Relaxed structures: amorphous SiO2/HfO2 with an oxide layer of 75% Li and 25% Ag

Each slab has the added oxide between SiO2 below and HfO2 above. Learned potentials melted, quenched and relaxed it. DFT then relaxed only its middle, for up to 12 steps.

A slab (Ag2Hf24Li6O100Si24), relaxed in r2SCAN:
156
Lattice="10.5 0 0 0 10.5 0 0 0 28" pbc="T T F"
O 8.751 1.072 5.389
O 0.899 1.515 5.506
O 9.747 3.645 5.596
O 7.981 8.925 5.666
O 6.188 0.344 5.867
O 3.649 1.097 5.921
O 9.071 6.394 5.873
Si 9.928 2.061 5.976
Si 7.746 10.481 6.106
O 7.373 4.471 6.245
Si 8.949 4.845 6.378
Si 2.13 1.106 6.504
Si 8.864 7.868 6.548
O 10.311 8.581 6.627
Si 5.07 1.144 6.719
O 5.533 2.681 6.885
O 1.906 10.106 7.081
Si 6.373 3.944 7.396
O 9.815 1.931 7.606
O 2.064 2.247 7.637
O 8.029 0.079 7.712
O 5.334 5.141 7.737
Si 0.784 9.171 7.764
O 9.45 4.824 7.935
O 8.181 7.773 8.033
O 4.922 0.519 8.219
O 1.421 7.861 8.45
Si 9.256 0.728 8.544
O 7.304 3.575 8.689
O 10.433 10.126 8.776
O 3.167 4.187 8.886
Si 4.35 5.271 9.005
Si 2.384 2.801 9.101
O 3.718 6.763 9.085
Si 8.517 4.61 9.264
Si 2.659 7.895 9.519
O 3.21 9.42 9.512
Si 4.105 0.263 9.57
Si 7.638 7.629 9.563
O 3.245 1.623 9.847
O 8.156 6.064 9.931
O 1.042 2.858 9.959
O 6.131 7.667 9.95
O 8.767 0.953 10.061
O 5.112 4.832 10.382
O 9.291 3.922 10.496
O 8.441 8.759 10.542
O 5.18 0.067 10.727
O 2.064 7.587 10.988
Si 0.194 3.504 11.179
Si 8.577 10.268 11.192
Li 5.906 6.593 11.383
Li 0.992 0.87 11.476
O 5.693 2.458 11.704
Si 5.098 3.952 11.765
O 1.073 4.745 11.777
Si 5.804 0.845 11.976
O 7.337 0.317 12.092
O 9.958 10.228 12.072
O 0.003 2.395 12.314
O 3.601 4.009 12.377
O 6.196 4.855 12.557
Ag 8.881 7.009 12.577
Si 2.167 7.744 12.594
O 2.371 0.7 12.654
Si 2.233 4.726 12.948
O 3.407 8.722 12.977
O 2.552 6.297 13.227
O 0.729 8.243 13.181
O 4.951 0.458 13.285
Si 3.427 10.335 13.447
Ag 9.146 3.354 13.616
Si 10.278 9.558 13.572
Li 1.181 1.803 13.747
O 6.793 6.924 13.877
O 8.818 9.053 14.032
Si 6.554 5.329 14.088
O 1.704 3.925 14.24
O 0.506 0.048 14.585
O 7.977 4.734 14.643
O 5.371 4.78 15.017
O 3.209 10.17 15.045
Li 4.131 8.05 15.148
Hf 7.5 8.273 15.369
O 5.721 9.162 15.501
Li 4.571 2.682 15.556
O 9.149 7.073 15.91
Hf 1.411 4.258 16.281
Hf 1.625 0.18 16.419
O 6.131 1.502 16.433
O 0.689 2.038 16.406
O 0.947 6.116 16.355
O 3.393 4.023 16.622
Hf 8.458 5.311 16.639
O 3.844 6.81 16.624
O 3.388 1.473 16.691
O 6.699 6.679 16.664
Hf 4.828 10.41 16.826
Hf 5.054 5.19 17.025
O 9.863 4.016 17.087
O 0.253 9.342 17.142
O 7.006 4.12 17.237
O 7.888 9.021 17.273
O 2.974 9.446 17.384
Hf 0.009 7.431 17.547
Li 9.126 10.28 17.634
Hf 6.656 2.327 18.123
O 5.27 8.924 18.227
Hf 0.009 2.483 18.315
Hf 3.308 2.602 18.344
Hf 3.481 7.773 18.298
O 1.606 3.735 18.352
Hf 6.854 7.78 18.403
O 8.633 1.509 18.526
O 5.032 3.587 18.46
O 8.75 6.509 18.495
O 1.559 1.127 18.639
O 5.069 1.052 18.694
O 5.178 6.395 18.746
O 1.637 7.011 18.696
O 3.38 4.634 20.3
O 6.882 4.635 20.297
O 10.388 4.641 20.302
O 3.382 9.886 20.295
O 6.886 9.884 20.296
O 10.381 9.891 20.297
O 3.383 1.912 20.492
O 6.885 1.911 20.491
O 10.384 1.919 20.488
O 3.383 7.16 20.494
O 6.885 7.161 20.492
O 10.385 7.167 20.491
Hf 1.631 0.8 20.778
Hf 5.133 0.798 20.779
Hf 8.635 0.799 20.781
Hf 1.633 6.048 20.786
Hf 5.133 6.048 20.783
Hf 8.636 6.05 20.782
Hf 3.383 3.383 21.883
Hf 6.884 3.383 21.881
Hf 10.384 3.384 21.883
Hf 3.384 8.634 21.88
Hf 6.886 8.634 21.881
Hf 10.385 8.637 21.881
O 1.632 2.235 22.307
O 5.134 2.235 22.305
O 8.636 2.235 22.309
O 1.634 4.678 22.262
O 5.132 4.676 22.255
O 8.631 4.677 22.253
O 1.634 7.488 22.31
O 5.134 7.486 22.306
O 8.635 7.486 22.308
O 1.632 9.929 22.25
O 5.133 9.927 22.252
O 8.632 9.927 22.256

A slab (Ag2Hf24Li6O100Si24), relaxed in r2SCAN:
156
Lattice="10.5 0 0 0 10.5 0 0 0 29" pbc="T T F"
O 8.5 3.417 5.474
O 6.526 1.433 5.993
Si 7.221 2.867 6.394
O 3.839 0.305 6.562
O 5.876 3.805 6.607
Si 9.366 3.855 6.864
Si 5.399 0.698 6.959
O 9.153 5.465 7.016
O 0.466 3.497 7.084
O 6.089 9.77 7.227
O 1.533 9.385 7.413
Si 2.679 0.043 7.71
O 8.234 2.994 7.746
O 3.312 3.668 7.707
O 7.688 7.738 7.804
O 1.906 1.447 7.942
Si 4.943 3.433 7.917
Si 1.785 3.06 8.009
O 5.182 1.82 8.149
Si 8.811 6.591 8.137
O 10.291 7.312 8.329
Si 6.584 8.789 8.394
Si 1.046 8.331 8.592
O 2.461 7.602 9.036
O 5.242 8.067 9.017
O 5.672 4.279 9.097
O 3.459 9.999 9.056
O 8.081 5.749 9.334
O 7.314 9.8 9.443
Li 7.191 3.21 9.473
O 1.367 3.552 9.505
Si 3.756 8.474 9.588
Li 5.144 5.926 9.698
O 0.505 9.265 9.806
O 8.39 1.661 10.496
Si 7.801 0.142 10.723
Si 7.684 5.682 10.93
Si 1.173 3.752 11.092
O 3.956 7.86 11.095
O 7.725 4.068 11.183
O 6.249 6.457 11.239
O 6.402 0.475 11.401
O 0.972 5.354 11.437
Si 0.03 9.337 11.36
O 8.94 9.706 11.429
O 10.256 3.125 11.502
Si 8.698 2.798 11.689
O 8.909 6.365 11.703
O 2.426 3.008 11.752
O 0.45 7.884 12.008
Si 10.446 6.345 12.22
O 0.823 10.45 12.198
O 4.072 0.874 12.396
Si 5.266 7.373 12.393
Si 5.472 0.081 12.651
O 5.457 8.968 12.672
Li 2.649 8.013 12.841
Si 3.234 2.2 12.938
O 8.356 2.443 13.174
O 4.005 6.703 13.342
Si 1.409 0.064 13.745
O 4.176 3.246 13.659
Ag 6.363 3.192 13.803
O 10.379 5.965 13.77
O 6.263 6.816 13.756
O 6.3 0.599 13.915
O 2.045 1.558 13.876
O 2.388 9.37 14.068
Li 9.079 1.394 14.471
O 0.032 0.104 14.741
Si 4.96 6.46 14.727
Li 7.667 7.476 14.898
O 10.384 8.114 15.242
Si 10.385 6.493 15.306
Si 6.679 0.025 15.416
O 7.092 9.019 15.447
O 5.239 5.129 15.619
Ag 4.29 2.841 15.823
Li 3.322 9.109 15.801
O 7.987 0.957 15.907
O 1.215 5.937 15.997
O 4.473 7.375 16.001
Si 0.082 9.516 15.995
O 8.989 6.153 16.069
O 5.289 0.5 16.167
O 1.512 9.811 16.662
O 9.635 9.575 17.372
Hf 4.87 5.953 17.553
O 3.367 4.555 17.691
O 3.352 1.94 17.764
O 6.739 2.231 17.811
Hf 8.439 0.937 17.882
O 10.467 1.543 17.91
O 10.31 4.391 17.882
O 6.831 5.164 17.938
Hf 1.574 5.612 17.914
O 3.579 9.921 17.987
O 6.87 10.129 18.044
Hf 1.835 0.673 18.146
Hf 5.168 0.826 18.142
Hf 8.783 5.802 18.077
O 2.975 6.993 18.367
O 0.172 6.971 18.489
O 5.365 7.567 18.839
O 8.366 7.505 19.113
Hf 6.777 3.538 19.341
Hf 10.138 8.712 19.256
Hf 10.391 3.091 19.415
Hf 3.398 3.334 19.396
Hf 3.575 8.57 19.359
Hf 6.855 8.758 19.422
O 8.546 2.253 19.493
O 1.518 9.65 19.636
O 1.698 2.064 19.71
O 5.088 2.232 19.684
O 1.624 4.646 19.804
O 5.01 4.766 19.786
O 8.66 10.003 19.833
O 8.608 4.728 19.851
O 5.134 9.943 19.916
O 3.343 3.528 21.491
O 6.84 3.532 21.494
O 10.346 3.536 21.49
O 3.345 8.78 21.483
O 6.845 8.784 21.487
O 10.344 8.785 21.491
O 3.346 0.807 21.685
O 6.847 0.811 21.68
O 10.346 0.812 21.677
O 3.344 6.054 21.679
O 6.846 6.058 21.681
O 10.343 6.063 21.688
Hf 1.591 4.944 21.973
Hf 5.094 4.939 21.973
Hf 8.595 4.946 21.975
Hf 1.595 10.194 21.969
Hf 5.096 10.193 21.969
Hf 8.596 10.195 21.969
Hf 3.345 2.277 23.076
Hf 6.846 2.277 23.075
Hf 10.346 2.279 23.071
Hf 3.346 7.527 23.066
Hf 6.846 7.53 23.07
Hf 10.345 7.533 23.076
O 1.591 3.571 23.448
O 8.597 3.571 23.445
O 1.597 8.823 23.442
O 5.094 8.822 23.441
O 8.594 8.824 23.443
O 1.594 1.129 23.498
O 5.098 1.13 23.497
O 8.596 1.129 23.497
O 5.091 3.572 23.451
O 1.597 6.381 23.499
O 5.095 6.381 23.493
O 8.593 6.382 23.504

A slab (Ag2Hf24Li6O100Si24), relaxed in r2SCAN:
156
Lattice="10.5 0 0 0 10.5 0 0 0 28" pbc="T T F"
O 1.021 2.878 5.438
O 8.848 3.365 5.418
O 9.662 0.844 5.569
O 3.728 3.622 5.604
O 1.872 5.429 5.625
O 8.555 5.945 5.648
O 8.934 8.699 5.566
O 5.6 1.878 5.906
O 6.349 4.383 5.9
Si 10.038 2.383 5.958
Si 2.183 3.877 6.034
Si 7.954 4.515 6.164
O 3.03 7.819 6.252
Si 8.817 10.15 6.3
Si 5.149 3.364 6.352
Si 9.135 7.288 6.367
O 4.617 9.996 6.421
O 7.244 10.468 6.417
O 0.26 7.228 6.545
Si 1.817 6.752 6.58
Si 5.798 0.552 6.797
Si 4.233 8.568 7.087
O 5.679 7.827 7.282
O 10.024 2.492 7.586
O 2.139 3.711 7.654
O 8.223 7.359 7.726
O 8.171 4.303 7.78
O 9.385 9.998 7.802
O 4.959 3.397 7.98
O 2.187 6.271 8.092
O 5.723 0.973 8.379
Si 9.48 3.697 8.528
Si 6.803 7.678 8.451
O 0.044 4.913 8.63
O 3.749 8.803 8.601
O 1.15 9.013 8.599
Si 1.66 4.864 8.687
Si 10.202 9.527 9.083
Si 5.275 2.329 9.157
O 6.444 6.379 9.36
O 6.936 8.947 9.444
Si 2.475 8.895 9.599
O 10.476 0.363 9.996
O 3.939 2.333 10.049
O 9.104 3.263 10.029
O 6.506 2.675 10.135
O 2.42 4.616 10.085
O 9.404 8.556 10.116
O 2.504 10.313 10.428
Li 3.624 6.183 10.464
O 2.492 7.68 10.638
O 1.458 2.331 10.757
Si 7.905 8.774 10.761
Si 1.256 0.715 10.915
Si 2.856 3.211 10.905
Si 7.733 3.302 10.953
Si 6.545 6.177 10.991
O 7.399 4.826 11.332
O 7.473 7.422 11.535
O 5.084 6.15 11.588
O 7.758 10.039 11.724
Li 10.247 2.889 11.863
Ag 1.108 6.934 12.014
O 8.247 2.451 12.215
O 3.256 3.607 12.343
O 0.94 0.505 12.475
Li 4.453 7.335 12.775
Hf 7.752 0.739 13.264
Li 4.609 3.295 13.405
O 0.015 5.956 13.499
O 6.035 1.734 13.78
O 0.412 2.77 13.775
Si 0.515 1.13 13.935
O 9.49 0.621 14.149
O 5.202 7.785 14.33
O 7.064 9.869 14.71
Hf 0.425 4.545 14.755
Ag 0.213 7.646 14.753
O 4.482 10.397 14.929
O 1.588 0.638 15.009
Si 5.6 9.147 15.02
Si 5.112 1.455 15.101
O 4.16 2.768 15.171
O 2.145 5.031 15.524
Li 5.7 6.235 15.493
O 0.577 8.97 16.281
O 6.077 1.292 16.428
O 9.859 4.863 16.368
O 5.905 8.844 16.597
Hf 2.29 10.248 16.649
O 8.755 1.444 16.832
Hf 2.903 3.343 16.837
O 4.353 5.228 16.764
O 7.118 5.702 16.843
O 3.275 8.444 16.854
Hf 7.58 10.317 17.014
O 3.489 1.383 17.093
O 1.049 2.538 17.061
Hf 2.666 6.466 17.137
O 8.412 8.308 17.057
Li 7.999 3.275 17.223
Si 7.71 6.945 17.695
O 1.919 4.766 18.045
O 0.942 6.991 18.105
Hf 10.323 8.682 18.105
Hf 10.204 1.566 18.18
O 1.043 10.402 18.224
Hf 5.139 1.568 18.332
O 6.414 3.26 18.275
Hf 10.477 5.052 18.255
Hf 4.886 8.639 18.348
Hf 5.537 5.019 18.355
O 6.358 10.37 18.561
O 3.945 3.348 18.689
O 8.994 6.597 18.693
O 6.416 7.116 18.674
O 9.03 10.257 18.696
O 9.354 3.369 18.759
O 3.855 6.805 18.78
O 3.823 10.252 18.835
O 5.036 1.57 20.434
O 10.283 1.567 20.414
O 5.034 5.069 20.433
O 10.283 5.062 20.418
O 5.036 8.564 20.432
O 10.284 8.568 20.416
O 2.508 1.566 20.621
O 7.755 1.563 20.617
O 2.509 5.063 20.623
O 7.754 5.065 20.611
O 2.51 8.568 20.622
O 7.755 8.563 20.608
Hf 3.626 3.314 20.919
Hf 8.872 3.315 20.896
Hf 3.627 6.816 20.916
Hf 8.874 6.814 20.896
Hf 3.624 10.317 20.915
Hf 8.872 10.314 20.895
Hf 1.031 1.564 22.004
Hf 6.291 1.562 22.015
Hf 1.035 5.061 22.006
Hf 6.291 5.064 22.012
Hf 1.035 8.565 22.003
Hf 6.293 8.562 22.011
O 2.183 3.312 22.44
O 4.997 3.318 22.392
O 7.439 3.315 22.429
O 10.241 3.314 22.371
O 2.181 6.814 22.433
O 4.995 6.816 22.392
O 7.44 6.814 22.427
O 10.242 6.815 22.37
O 2.18 10.315 22.436
O 4.995 10.317 22.387
O 7.439 10.308 22.429
O 10.239 10.32 22.369

A slab (Ag2Hf24Li6O100Si24), relaxed in r2SCAN:
156
Lattice="10.5 0 0 0 10.5 0 0 0 28" pbc="T T F"
O 0.058 4.29 5.277
O 0.013 8.662 5.269
O 8.322 10.027 5.348
O 9.067 2.102 5.385
O 1.52 6.485 5.52
O 8.272 7.332 5.543
O 2.605 4.09 5.642
O 2.578 8.879 5.609
O 6.614 1.457 5.667
O 8.034 4.657 5.739
Si 9.26 3.594 5.946
Si 9.034 8.709 5.918
Si 8.101 0.973 6.021
Si 1.323 4.971 6.016
Si 1.286 8.006 5.997
O 4.821 10.1 6.032
O 4.25 2.17 6.126
O 4.728 7.453 6.163
Si 5.319 1.043 6.522
O 4.949 4.838 6.465
Si 8.076 6.075 6.546
Si 3.943 8.838 6.459
Si 3.852 3.66 6.554
Si 5.199 6.271 7.169
O 6.773 6.34 7.43
O 9.126 8.83 7.543
O 8.233 0.871 7.644
O 9.481 3.463 7.563
O 1.112 4.947 7.645
O 9.29 6.03 7.628
O 1.049 8.034 7.61
O 3.565 8.89 8.038
O 5.707 0.946 8.112
O 3.523 3.583 8.114
Si 10.117 4.784 8.267
Si 10.39 8.672 8.546
O 4.507 6.543 8.616
Si 7.152 0.854 8.863
O 1.491 1.993 8.891
O 0.325 10.131 9.064
Si 3.844 7.854 9.258
Si 2.891 2.766 9.384
Li 4.535 0.127 9.537
Si 0.571 1.038 9.813
O 7.239 2.176 9.806
O 10.122 4.772 9.841
O 9.991 7.725 9.772
O 7.173 10.087 9.862
O 9.734 1.886 10.033
O 3.766 1.64 10.089
O 2.697 7.585 10.383
O 4.723 8.759 10.362
O 2.508 3.938 10.452
Si 8.438 2.223 10.918
O 1.111 0.675 11.314
Si 9.828 4.699 11.43
Si 9.759 7.772 11.375
Si 7.513 10 11.48
O 8.558 3.679 11.607
Si 3.61 8.372 11.561
O 8.433 8.671 11.675
Li 3.156 1.341 11.82
O 8.224 0.926 11.886
O 9.556 6.242 11.895
Si 2.19 4.107 12.029
O 0.519 8.559 11.991
O 0.564 3.999 12.189
O 2.888 9.685 12.159
Si 1.246 9.946 12.419
O 6.324 9.811 12.528
O 2.521 5.586 12.558
O 4.184 7.468 12.735
O 3.022 2.993 12.867
Si 3.415 6.345 13.684
Li 6.002 0.868 13.888
O 0.911 10.349 13.893
O 6.269 2.848 14.115
Hf 6.987 8.664 14.217
O 4.414 5.271 14.346
Hf 4.272 3.14 14.546
O 8.759 8.204 14.63
O 9.271 3.185 14.849
O 2.52 7.037 14.811
O 4.369 1.241 15.04
O 5.89 7.285 14.963
Li 10.194 9.338 15.092
Ag 2.554 9.861 15.23
O 6.534 10.167 15.31
Hf 7.467 3.26 15.649
Li 9.106 6.73 15.795
O 2.481 3.379 15.852
Hf 0.259 3.249 16.117
O 0.293 5.308 16.247
O 5.201 3.838 16.313
O 7.468 5.188 16.343
Hf 5.506 5.939 16.292
O 0.6 8.234 16.453
Hf 1.68 6.57 16.63
Hf 5.405 0.602 16.733
O 0.149 1.372 16.738
O 4.023 9.485 16.786
O 7.286 1.662 16.863
O 3.547 5.806 17.202
Ag 2.239 0.873 17.585
O 9.271 3.371 17.552
Hf 3.441 3.701 17.58
O 8.811 9.761 17.567
O 8.857 6.974 17.774
O 5.814 7.181 17.842
O 4.225 1.895 17.861
Hf 9.025 1.171 17.967
Li 7.448 8.388 18.068
Hf 10.205 8.449 18.19
Hf 8.457 5.09 18.303
Hf 4.509 8.561 18.427
O 5.885 10.03 18.475
O 1.773 3.6 18.61
O 0.847 10.009 18.648
O 1.177 6.884 18.703
O 6.819 3.944 18.767
O 7.922 1.038 19.716
O 10.412 1.575 19.84
O 3.071 9.102 19.859
O 10.133 4.778 19.974
O 7.962 5.845 20.101
O 4.546 5.059 20.218
O 8.135 8.676 20.157
O 5.45 8.434 20.299
Hf 1.053 3.228 20.463
Hf 6.037 3.541 20.484
Hf 1.339 10.383 20.499
O 5.343 1.619 20.639
Hf 6.479 10.279 20.566
Hf 0.945 6.49 20.721
O 0.487 8.459 20.835
O 2.366 1.779 20.99
Hf 6.617 6.963 21.246
Hf 9.037 1.464 21.409
O 7.67 2.959 21.531
O 1.981 4.685 21.469
Hf 8.826 4.772 21.626
Hf 3.825 8.599 21.702
O 6.547 5.035 21.933
O 2.529 7.013 21.928
Hf 9.21 8.743 21.868
O 10.358 0.015 22.019
Hf 3.835 5.272 22.032
Hf 3.952 1.37 22.072
O 10.133 3.153 22.052
O 9.909 6.432 22.112
O 7.859 10.421 22.074
O 2.63 10.162 22.232
O 5.143 10.18 22.192
O 4.283 3.32 22.547
O 4.914 6.985 22.465
O 7.676 7.721 22.639

A slab (Ag2Hf24Li6O100Si24), relaxed in r2SCAN:
156
Lattice="10.5 0 0 0 10.5 0 0 0 27" pbc="T T F"
O 4.976 3.59 5.022
O 7.311 4.863 5.073
O 5.118 6.359 5.082
O 6.064 8.851 5.134
O 5.819 0.955 5.223
O 8.697 2.614 5.328
O 8.28 0.032 5.354
O 0.345 1.408 5.4
O 3.318 1.573 5.5
Si 5.746 4.946 5.538
O 3.46 8.271 5.737
Si 4.845 2.131 5.774
O 9.864 5.05 5.831
Si 5.002 7.804 5.811
Si 6.719 10.214 5.758
Si 9.296 1.217 5.904
Si 8.514 4.124 5.885
Si 1.825 1.175 6.078
O 1.703 10.051 6.083
O 1.164 7.209 6.289
Si 2.095 8.552 6.564
Si 0.31 5.913 6.863
O 5.679 4.941 7.171
O 5.481 2.404 7.284
O 1.847 2.175 7.366
O 7.958 3.794 7.382
O 5.318 7.782 7.411
O 6.62 9.999 7.396
O 9.252 0.925 7.533
O 1.253 4.799 7.595
Si 6.4 3.652 7.855
O 9.771 6.56 7.888
O 2.117 8.838 8.162
Si 1.799 3.466 8.344
Si 5.643 9.071 8.345
O 8.858 8.914 8.562
O 4.357 10.012 8.663
Si 8.63 0.041 8.783
O 3.229 3.91 9.058
Si 9.061 7.379 9.055
Si 2.947 9.546 9.346
O 7.182 0.635 9.377
O 6.549 3.659 9.412
O 7.641 6.658 9.438
O 0.97 2.781 9.587
O 6.263 8.704 9.764
O 1.934 0.198 9.867
O 9.234 0.371 10.361
O 9.97 7.429 10.417
O 3.259 8.466 10.501
Si 1.709 1.668 10.55
Si 6.713 7.384 10.587
Si 3.515 3.75 10.716
Si 7.678 0.775 10.929
O 3.195 2.156 10.939
Ag 1.486 6.411 10.881
Si 6.577 3.655 11.004
O 5.021 3.889 11.34
O 5.335 6.945 11.325
O 7.226 2.224 11.475
O 2.523 4.66 11.54
O 7.535 4.774 11.637
Li 0.018 10.252 11.694
O 7.734 7.664 11.809
Si 4.078 7.957 11.848
O 0.829 1.484 11.869
Si 9.373 7.548 11.993
O 7.261 10.248 12.1
O 4.788 9.333 12.445
O 9.606 6.1 12.656
O 10.006 8.795 12.703
O 3.134 7.219 12.841
Si 8.49 4.929 13.018
O 9.349 3.567 13.167
Si 6.126 9.828 13.24
Li 2.622 5.461 13.271
Li 6.515 6.735 13.545
Hf 0.58 2.514 13.589
O 5.901 0.682 14.094
Ag 7.77 2.226 14.102
O 1.409 4.262 14.23
O 7.514 5.337 14.191
O 6.56 8.607 14.239
Li 9.376 9.733 14.164
O 9.947 1.011 14.349
Li 3.126 10.456 14.571
O 1.961 1.501 14.675
O 2.199 6.446 15.948
O 1.949 9.622 15.945
O 4.544 9.817 15.948
Hf 0.66 0.788 16.024
O 4.752 2.756 15.995
Hf 0.929 4.755 16.043
O 10.106 6.324 16.024
O 5.07 6.453 16.043
O 9.935 9.457 15.986
Hf 5.846 1.095 16.108
O 10.457 2.882 16.105
Hf 5.945 8.246 16.244
O 7.559 2.049 16.42
Li 6.004 4.559 16.361
Hf 0.944 7.945 16.483
O 6.998 10.035 16.84
O 7.657 7.706 17.188
O 2.404 4.382 17.335
O 7.721 4.54 17.318
O 2.27 1.168 17.486
Hf 8.951 2.906 17.5
Hf 3.659 6.245 17.46
Hf 3.607 2.804 17.585
Hf 8.808 6.12 17.574
Hf 8.743 9.57 17.575
Hf 3.333 9.844 17.579
O 9.827 0.916 17.88
O 2.333 8.03 17.915
O 4.842 0.999 18.012
O 10.208 4.579 18.045
O 4.85 8.123 18.012
O 4.803 4.554 18.076
O 10.098 7.987 18.084
O 3.676 2.773 19.682
O 8.927 2.769 19.681
O 3.678 6.266 19.676
O 8.925 6.271 19.676
O 3.675 9.782 19.674
O 8.924 9.781 19.672
O 0.951 2.771 19.88
O 6.201 2.768 19.87
O 0.948 6.268 19.873
O 6.199 6.264 19.877
O 0.949 9.772 19.87
O 6.198 9.767 19.874
Hf 5.082 1.018 20.162
Hf 10.332 1.021 20.165
Hf 5.083 4.514 20.167
Hf 10.335 4.517 20.168
Hf 5.088 8.016 20.164
Hf 10.336 8.021 20.16
Hf 2.419 2.769 21.267
Hf 7.666 2.765 21.263
Hf 2.421 6.268 21.259
Hf 7.671 6.265 21.262
Hf 2.42 9.773 21.258
Hf 7.671 9.769 21.259
O 3.709 1.021 21.636
O 8.958 1.017 21.637
O 3.711 4.519 21.64
O 8.958 4.52 21.636
O 3.712 8.021 21.629
O 8.963 8.022 21.63
O 1.267 1.018 21.691
O 6.515 1.018 21.688
O 1.27 4.522 21.694
O 6.518 4.513 21.692
O 1.274 8.02 21.682
O 6.524 8.016 21.688

A slab (Ag2Hf24Li6O100Si24), relaxed in r2SCAN:
156
Lattice="10.5 0 0 0 10.5 0 0 0 29" pbc="T T F"
O 4.485 0.013 5.394
O 4.401 7.62 5.457
O 4.502 2.638 5.94
O 2.312 8.982 6.034
Si 3.951 9.093 5.993
O 3.802 5.15 6.136
Si 5.057 1.201 6.391
O 6.688 1.162 6.556
Si 4.222 6.594 6.737
O 2.048 3.235 6.768
Si 3.596 3.694 6.785
O 0.42 6.954 7.171
Si 1.615 8.083 7.243
O 8.996 0.065 7.443
O 10.227 4.294 7.394
O 5.656 6.439 7.48
O 4.698 9.013 7.457
O 8.428 6.353 7.669
O 2.917 7.122 7.652
Si 7.608 0.792 7.872
O 4.47 0.941 7.908
Si 0.862 3.185 7.869
Si 9.959 5.845 7.91
O 0.916 9.347 8.044
O 0.477 1.61 8.051
Si 10.395 0.1 8.305
O 4.059 3.789 8.332
Si 6.963 6.134 8.372
Si 5.059 10.08 8.604
O 8.03 2.126 8.743
O 6.933 4.547 8.662
O 6.671 10.283 8.771
O 1.39 3.783 9.295
O 10.368 6.033 9.477
Si 3.017 3.47 9.59
Si 7.306 3.285 9.695
O 6.774 7.068 9.689
O 4.186 9.863 9.915
O 9.962 10.47 9.852
O 3.05 1.9 9.973
Si 3.221 0.462 10.641
O 6.173 2.567 10.581
O 8.403 3.911 10.791
O 3.49 4.354 10.847
Si 0.249 6.593 10.948
O 1.813 10.242 10.874
O 0.146 8.195 11.006
O 4.476 6.807 11.131
Si 0.243 9.792 11.104
Si 6.13 7.038 11.185
O 1.801 6.259 11.377
Li 6.347 0.925 11.673
Si 3.318 5.752 11.669
O 6.842 5.724 11.888
O 9.597 5.971 11.915
O 4.049 0.584 12.028
Si 8.305 5.002 11.997
O 6.426 8.387 11.978
Ag 5.272 3.511 12.426
O 10.176 10.469 12.419
Li 0.557 1.745 12.473
Li 3.664 8.76 12.482
O 3.718 5.47 13.211
O 7.132 0.369 13.375
Si 3.161 0.7 13.434
O 2.171 1.919 13.376
O 8.298 4.361 13.535
O 2.423 9.764 13.581
O 9.819 2.179 13.788
O 4.55 8.384 14.025
Hf 6.549 8.873 13.966
O 0.348 4.606 14.093
Hf 9.096 0.13 14.181
O 0.93 7.257 14.283
O 8.506 8.821 14.253
Si 9.564 3.635 14.352
O 4.425 0.795 14.45
Ag 6.623 2.086 14.502
O 6.53 6.894 14.589
Hf 4.438 6.564 14.802
Li 1.088 1.695 14.864
Si 0.415 5.948 15.042
O 0.368 10.446 15.203
Hf 1.729 8.833 15.28
O 9.428 6.219 15.657
Hf 7.267 5.472 15.87
O 2.881 7.186 15.891
Si 4.552 0.306 16.002
O 9.357 3.552 15.973
O 6.801 3.459 16.053
O 5.922 9.924 16.123
O 5.227 5.438 16.208
O 8.589 0.647 16.39
O 1.225 5.392 16.416
O 3.083 10.167 16.437
O 1.247 1.86 16.72
O 4.476 1.688 16.857
O 0.467 8.685 16.921
O 8.198 8.247 16.977
Hf 10.375 0.177 17.271
Li 4.972 3.837 17.295
Hf 0.413 3.725 17.386
Hf 7.725 2.578 17.628
Hf 9.619 7.046 17.633
O 7.793 5.788 17.657
O 4.259 7.983 17.655
Hf 2.794 6.604 17.902
Hf 7.312 9.684 17.886
Hf 2.824 1.302 17.995
O 6.743 1.082 18.406
O 9.655 2.305 18.432
O 3.595 4.901 18.489
O 10.083 5.056 18.572
O 1.681 3.097 18.849
O 1.086 7.094 18.841
O 9.22 9.915 18.8
O 6.553 3.473 18.91
Li 6.556 5.319 19.005
O 1.263 0.424 19.072
Si 4.583 8.576 19.091
O 6.212 8.576 19.236
O 3.978 2.104 19.437
O 3.866 10.045 19.36
O 9.205 7.417 19.674
O 3.744 7.47 19.972
Hf 0.329 2.192 20.243
Hf 5.872 1.968 20.326
Hf 3.168 3.929 20.258
Hf 0.022 5.779 20.494
Hf 10.321 9.146 20.523
O 6.397 6.044 20.638
O 6.553 0.099 20.688
O 2.008 5.47 20.833
Hf 2.911 0.378 21.068
O 10.101 3.803 21.114
Hf 7.774 7.422 21.15
O 10.06 0.635 21.211
O 2.159 2.307 21.241
O 4.793 3.93 21.342
O 7.581 2.51 21.406
O 1.626 9.434 21.372
O 0.539 7.345 21.62
Hf 2.631 7.502 21.623
O 8.716 9.101 21.767
O 4.628 1.121 21.892
O 8.837 5.844 21.856
Hf 8.349 0.759 22.326
O 3.748 9.235 22.324
Hf 5.667 9.686 22.305
Hf 5.435 5.644 22.365
Hf 8.473 3.886 22.541
O 6.233 7.714 22.476
O 3.681 6.375 22.868
O 6.819 4.645 23.339
O 9.072 2.231 23.445
O 6.907 0.067 23.496
